Relaxed structures from a DFT study of HF adsorbed on bare NiAl(110)

They can include metastable forms and reference structures, such as a clean host or a free molecule. Learned potentials proposed many of the starting structures, and made any amorphous part.

A slab (Al32FHNi32), relaxed in r2SCAN+rVV10 with the first 32 atoms held:
66
Lattice="11.4299 0 0 -5.7149 8.0822 0 0 0 23" pbc="T T F"
Al 1.429 0 5
Al 4.286 0 5
Al 7.144 0 5
Al 10.001 0 5
Ni 0 2.021 5
Ni 2.857 2.021 5
Ni 5.715 2.021 5
Ni 8.572 2.021 5
Al -1.429 4.041 5
Al 1.429 4.041 5
Al 4.286 4.041 5
Al 7.144 4.041 5
Ni -2.857 6.062 5
Ni 0 6.062 5
Ni 2.857 6.062 5
Ni 5.715 6.062 5
Ni 0 0 7.021
Ni 2.857 0 7.021
Ni 5.715 0 7.021
Ni 8.572 0 7.021
Al -1.429 2.021 7.021
Al 1.429 2.021 7.021
Al 4.286 2.021 7.021
Al 7.144 2.021 7.021
Ni -2.857 4.041 7.021
Ni 0 4.041 7.021
Ni 2.857 4.041 7.021
Ni 5.715 4.041 7.021
Al -4.286 6.062 7.021
Al -1.429 6.062 7.021
Al 1.429 6.062 7.021
Al 4.286 6.062 7.021
Al 4.286 0 9.041
Al 7.143 -0.001 9.037
Al 10.001 0.004 9.04
Ni 0.001 2.021 9.013
Ni 2.859 2.019 9.011
Ni 5.714 2.019 9.012
Ni 8.571 2.021 9.015
Al -1.429 4.041 9.042
Al 1.427 4.042 9.038
Al 4.286 4.039 9.034
Al 7.146 4.042 9.037
Ni -2.858 6.062 9.013
Ni 0 6.062 9.012
Ni 2.867 6.06 9.03
Ni 5.706 6.06 9.029
Al -4.285 8.081 9.038
Ni 0.002 0.004 10.938
Ni 2.859 0.003 10.943
Ni 5.714 0.003 10.943
Ni 8.57 0.004 10.939
Ni -2.858 4.041 10.944
Ni 0.001 4.041 10.945
Ni 2.865 4.043 10.933
Ni 5.708 4.042 10.932
Al -1.429 2.02 11.144
Al 1.432 2.025 11.139
Al 4.287 2.027 11.149
Al 7.14 2.025 11.141
Al -4.281 6.062 11.133
Al -1.429 6.063 11.139
Al 1.423 6.064 11.133
Al 4.287 6.089 11.22
H 4.324 4.632 13.135
F 4.294 5.549 13.392

A slab (Al32FHNi32), relaxed in r2SCAN+rVV10 with the first 32 atoms held:
66
Lattice="11.4299 0 0 -5.7149 8.0822 0 0 0 23" pbc="T T F"
Al 1.429 0 5
Al 4.286 0 5
Al 7.144 0 5
Al 10.001 0 5
Ni 0 2.021 5
Ni 2.857 2.021 5
Ni 5.715 2.021 5
Ni 8.572 2.021 5
Al -1.429 4.041 5
Al 1.429 4.041 5
Al 4.286 4.041 5
Al 7.144 4.041 5
Ni -2.857 6.062 5
Ni 0 6.062 5
Ni 2.857 6.062 5
Ni 5.715 6.062 5
Ni 0 0 7.021
Ni 2.857 0 7.021
Ni 5.715 0 7.021
Ni 8.572 0 7.021
Al -1.429 2.021 7.021
Al 1.429 2.021 7.021
Al 4.286 2.021 7.021
Al 7.144 2.021 7.021
Ni -2.857 4.041 7.021
Ni 0 4.041 7.021
Ni 2.857 4.041 7.021
Ni 5.715 4.041 7.021
Al -4.286 6.062 7.021
Al -1.429 6.062 7.021
Al 1.429 6.062 7.021
Al 4.286 6.062 7.021
Al 1.429 0 9.041
Al 4.285 -0.001 9.037
Al 7.144 0.004 9.04
Ni 0.001 2.019 9.011
Ni 2.857 2.019 9.012
Ni 5.714 2.021 9.014
Ni 8.573 2.021 9.013
Al -1.43 4.042 9.037
Al 1.429 4.039 9.034
Al 4.288 4.042 9.037
Al 7.144 4.041 9.042
Ni -2.857 6.062 9.013
Ni 0.01 6.06 9.029
Ni 2.848 6.06 9.03
Ni 5.715 6.062 9.012
Al 4.287 8.081 9.038
Ni 0.001 0.003 10.943
Ni 2.857 0.003 10.942
Ni 5.713 0.004 10.938
Ni 8.575 0.004 10.938
Ni -2.856 4.041 10.945
Ni 0.007 4.042 10.933
Ni 2.85 4.042 10.932
Ni 5.714 4.041 10.944
Al -1.425 2.024 11.139
Al 1.43 2.027 11.149
Al 4.283 2.024 11.141
Al 7.144 2.02 11.144
Al -4.287 6.062 11.139
Al -1.434 6.064 11.132
Al 4.292 6.062 11.132
Al 1.429 6.089 11.221
H 1.472 4.632 13.136
F 1.438 5.55 13.391

A slab (Al32FHNi32), relaxed in r2SCAN+rVV10 with the first 32 atoms held:
66
Lattice="11.4299 0 0 -5.7149 8.0822 0 0 0 23" pbc="T T F"
Al 1.429 0 5
Al 4.286 0 5
Al 7.144 0 5
Al 10.001 0 5
Ni 0 2.021 5
Ni 2.857 2.021 5
Ni 5.715 2.021 5
Ni 8.572 2.021 5
Al -1.429 4.041 5
Al 1.429 4.041 5
Al 4.286 4.041 5
Al 7.144 4.041 5
Ni -2.857 6.062 5
Ni 0 6.062 5
Ni 2.857 6.062 5
Ni 5.715 6.062 5
Ni 0 0 7.021
Ni 2.857 0 7.021
Ni 5.715 0 7.021
Ni 8.572 0 7.021
Al -1.429 2.021 7.021
Al 1.429 2.021 7.021
Al 4.286 2.021 7.021
Al 7.144 2.021 7.021
Ni -2.857 4.041 7.021
Ni 0 4.041 7.021
Ni 2.857 4.041 7.021
Ni 5.715 4.041 7.021
Al -4.286 6.062 7.021
Al -1.429 6.062 7.021
Al 1.429 6.062 7.021
Al 4.286 6.062 7.021
Al 1.43 0 9.044
Al 7.142 0 9.043
Al 10.001 0 9.042
Ni 0.001 2.02 9.014
Ni 2.859 2.019 9.017
Ni 5.713 2.019 9.017
Ni 8.571 2.02 9.015
Al -1.429 4.039 9.042
Al 1.428 4.041 9.04
Al 4.286 4.044 9.041
Al 7.144 4.041 9.039
Ni -2.856 6.061 9.013
Ni -0.002 6.061 9.013
Ni 2.856 6.062 9.015
Ni 5.716 6.062 9.014
Al -1.429 8.081 9.034
Ni 0.002 0.001 10.946
Ni 2.875 0.003 10.946
Ni 5.698 0.002 10.945
Ni 8.571 0 10.946
Ni 0.003 4.039 10.944
Ni 2.854 4.045 10.942
Ni 5.718 4.045 10.943
Ni 8.57 4.039 10.944
Al -1.429 2.02 11.143
Al 1.431 2.019 11.146
Al 4.287 2.038 11.149
Al 7.141 2.019 11.146
Al -4.282 6.066 11.143
Al -1.429 6.056 11.142
Al 1.425 6.065 11.144
Al 4.286 6.063 11.144
H 4.288 0.226 13.198
F 4.28 0.801 13.94

A slab (Al32FHNi32), relaxed in rev-vdW-DF2 with the first 32 atoms held:
66
Lattice="11.5225 0 0 -5.7612 8.1476 0 0 0 23.1863" pbc="T T F"
Al 1.441 0 5.04
Al 4.321 0 5.04
Al 7.202 0 5.04
Al 10.082 0 5.04
Ni 0 2.037 5.04
Ni 2.88 2.037 5.04
Ni 5.761 2.037 5.04
Ni 8.641 2.037 5.04
Al -1.441 4.074 5.04
Al 1.441 4.074 5.04
Al 4.321 4.074 5.04
Al 7.202 4.074 5.04
Ni -2.88 6.111 5.04
Ni 0 6.111 5.04
Ni 2.88 6.111 5.04
Ni 5.761 6.111 5.04
Ni 0 0 7.078
Ni 2.88 0 7.078
Ni 5.761 0 7.078
Ni 8.641 0 7.078
Al -1.441 2.037 7.078
Al 1.441 2.037 7.078
Al 4.321 2.037 7.078
Al 7.202 2.037 7.078
Ni -2.88 4.074 7.078
Ni 0 4.074 7.078
Ni 2.88 4.074 7.078
Ni 5.761 4.074 7.078
Al -4.321 6.111 7.078
Al -1.441 6.111 7.078
Al 1.441 6.111 7.078
Al 4.321 6.111 7.078
Al 4.321 -0.001 9.117
Al 7.201 -0.001 9.114
Al 10.082 0.003 9.115
Ni 0.001 2.036 9.083
Ni 2.882 2.036 9.081
Ni 5.76 2.036 9.081
Ni 8.641 2.037 9.084
Al -1.44 4.073 9.118
Al 1.439 4.074 9.115
Al 4.321 4.073 9.109
Al 7.203 4.074 9.115
Ni -2.881 6.111 9.082
Ni 0 6.111 9.082
Ni 2.887 6.109 9.094
Ni 5.755 6.109 9.094
Al -4.32 8.147 9.114
Ni 0.002 0.004 11.032
Ni 2.881 0.001 11.037
Ni 5.761 0.001 11.036
Ni 8.64 0.004 11.033
Ni 0.001 4.074 11.038
Ni 2.893 4.074 11.028
Ni 5.749 4.073 11.028
Ni 8.641 4.074 11.038
Al -1.44 2.037 11.245
Al 1.444 2.041 11.239
Al 4.322 2.039 11.248
Al 7.198 2.041 11.241
Al -4.319 6.11 11.236
Al -1.441 6.111 11.24
Al 1.438 6.112 11.236
Al 4.321 6.138 11.302
H 4.367 4.596 13.25
F 4.334 5.488 13.61

A slab (Al32FHNi32), relaxed in vdW-DF2 with the first 32 atoms held:
66
Lattice="11.7522 0 0 -5.8761 8.3101 0 0 0 23.6486" pbc="T T F"
Al 1.469 0 5.141
Al 4.407 0 5.141
Al 7.346 0 5.141
Al 10.283 0 5.141
Ni 0 2.078 5.141
Ni 2.938 2.078 5.141
Ni 5.876 2.078 5.141
Ni 8.814 2.078 5.141
Al -1.469 4.155 5.141
Al 1.469 4.155 5.141
Al 4.407 4.155 5.141
Al 7.346 4.155 5.141
Ni -2.938 6.233 5.141
Ni 0 6.233 5.141
Ni 2.938 6.233 5.141
Ni 5.876 6.233 5.141
Ni 0 0 7.219
Ni 2.938 0 7.219
Ni 5.876 0 7.219
Ni 8.814 0 7.219
Al -1.469 2.078 7.219
Al 1.469 2.078 7.219
Al 4.407 2.078 7.219
Al 7.346 2.078 7.219
Ni -2.938 4.155 7.219
Ni 0 4.155 7.219
Ni 2.938 4.155 7.219
Ni 5.876 4.155 7.219
Al -4.407 6.233 7.219
Al -1.469 6.233 7.219
Al 1.469 6.233 7.219
Al 4.407 6.233 7.219
Al 1.469 0 9.308
Al 7.345 0 9.309
Al 10.283 0.003 9.31
Ni 0.001 2.079 9.253
Ni 2.94 2.078 9.253
Ni 5.875 2.078 9.252
Ni 8.812 2.079 9.253
Al -1.469 4.155 9.312
Al 1.472 4.155 9.316
Al 4.407 4.155 9.303
Al 7.342 4.155 9.316
Ni -2.939 6.231 9.253
Ni 0.002 6.231 9.253
Ni 2.939 6.232 9.253
Ni 5.875 6.232 9.252
Al -1.469 8.307 9.31
Ni 0.004 0.005 11.275
Ni 8.811 0.005 11.275
Ni 0.003 4.155 11.278
Ni 2.96 4.155 11.284
Ni 5.853 4.154 11.284
Ni 8.811 4.155 11.278
Ni -2.942 8.305 11.275
Ni 0.004 8.305 11.275
Al -1.469 2.079 11.478
Al 1.473 2.081 11.48
Al 4.407 2.062 11.468
Al 7.341 2.08 11.48
Al -1.469 6.231 11.478
Al 1.473 6.23 11.48
Al 4.408 6.246 11.469
Al 7.341 6.229 11.48
H 4.456 4.136 13.651
F 4.451 4.094 14.598
